Relaxed structures: HfS2 on PbI2

In the stack, the two sheets are strained by up to about 3% to share a cell.

The stack (Hf19I24Pb12S38), relaxed in r2SCAN+rVV10:
93
Lattice="15.8151 0 0 -7.9076 13.6963 0 0 0 24.181" pbc="T T F"
I 2.635 0 7
I 10.545 -0.001 6.999
I -1.318 2.282 7
I 6.589 2.282 6.999
I 2.635 4.564 6.999
I 10.543 4.565 6.999
I -1.319 6.848 6.999
I 6.589 6.847 6.999
I -5.272 9.132 6.999
I 2.636 9.13 6.998
I -1.318 11.414 6.999
I 6.59 11.413 6.999
Pb 7.908 0 8.886
Pb 15.812 0 8.878
Pb 3.957 2.285 8.88
Pb 11.857 2.284 8.885
Pb -0.001 4.568 8.883
Pb 7.909 4.566 8.888
Pb 11.861 6.845 8.887
Pb 3.955 6.85 8.887
Pb 0.001 9.129 8.887
Pb 7.907 9.127 8.884
Pb -3.952 11.41 8.881
Pb 3.95 11.413 8.885
I 5.282 0.005 10.76
I 1.313 2.29 10.752
I 9.225 2.285 10.778
I 5.275 4.573 10.772
I 13.171 4.568 10.773
I 9.228 6.842 10.777
I 1.314 6.854 10.775
I -2.629 9.127 10.772
I 5.269 9.123 10.773
I 1.32 11.412 10.777
I 9.229 11.404 10.753
I 5.261 13.691 10.763
S 14.05 0.412 14.317
S 7.797 1.128 14.299
S 1.56 1.849 14.327
S 11.137 2.57 14.297
S 4.887 3.289 14.31
S -1.348 4.013 14.308
S 8.215 4.736 14.295
S 1.976 5.453 14.305
S 11.549 6.178 14.296
S 5.305 6.9 14.297
S -0.938 7.618 14.297
S 8.634 8.347 14.302
S 2.39 9.062 14.296
S -3.857 9.785 14.308
S 5.724 10.507 14.306
S -0.528 11.222 14.3
S -6.766 11.95 14.323
S 2.809 12.664 14.299
S -3.444 13.384 14.32
Hf 9.884 0.89 15.737
Hf 13.213 2.333 15.746
Hf 6.969 3.052 15.739
Hf 0.726 3.774 15.75
Hf 10.299 4.495 15.734
Hf 4.055 5.215 15.741
Hf -2.188 5.938 15.74
Hf 7.385 6.658 15.737
Hf 1.142 7.378 15.739
Hf 10.714 8.101 15.741
Hf 4.472 8.82 15.739
Hf -1.772 9.542 15.741
Hf 7.801 10.263 15.747
Hf 1.558 10.983 15.738
Hf 4.889 12.424 15.745
Hf -1.355 13.145 15.743
Hf 0.31 0.17 15.758
Hf 3.64 1.611 15.755
Hf -4.686 11.704 15.754
S 11.961 0.65 17.181
S 5.726 1.37 17.183
S -0.525 2.094 17.189
S 9.051 2.814 17.175
S 2.808 3.536 17.186
S 12.376 4.258 17.179
S 6.137 4.975 17.177
S -0.108 5.7 17.18
S 9.467 6.417 17.176
S 3.225 7.138 17.178
S -3.019 7.862 17.18
S 6.553 8.579 17.179
S 0.31 9.302 17.178
S 9.882 10.02 17.185
S 3.638 10.741 17.179
S -2.6 11.463 17.183
S 6.966 12.182 17.187
S 0.729 12.907 17.177
S -5.516 13.626 17.192
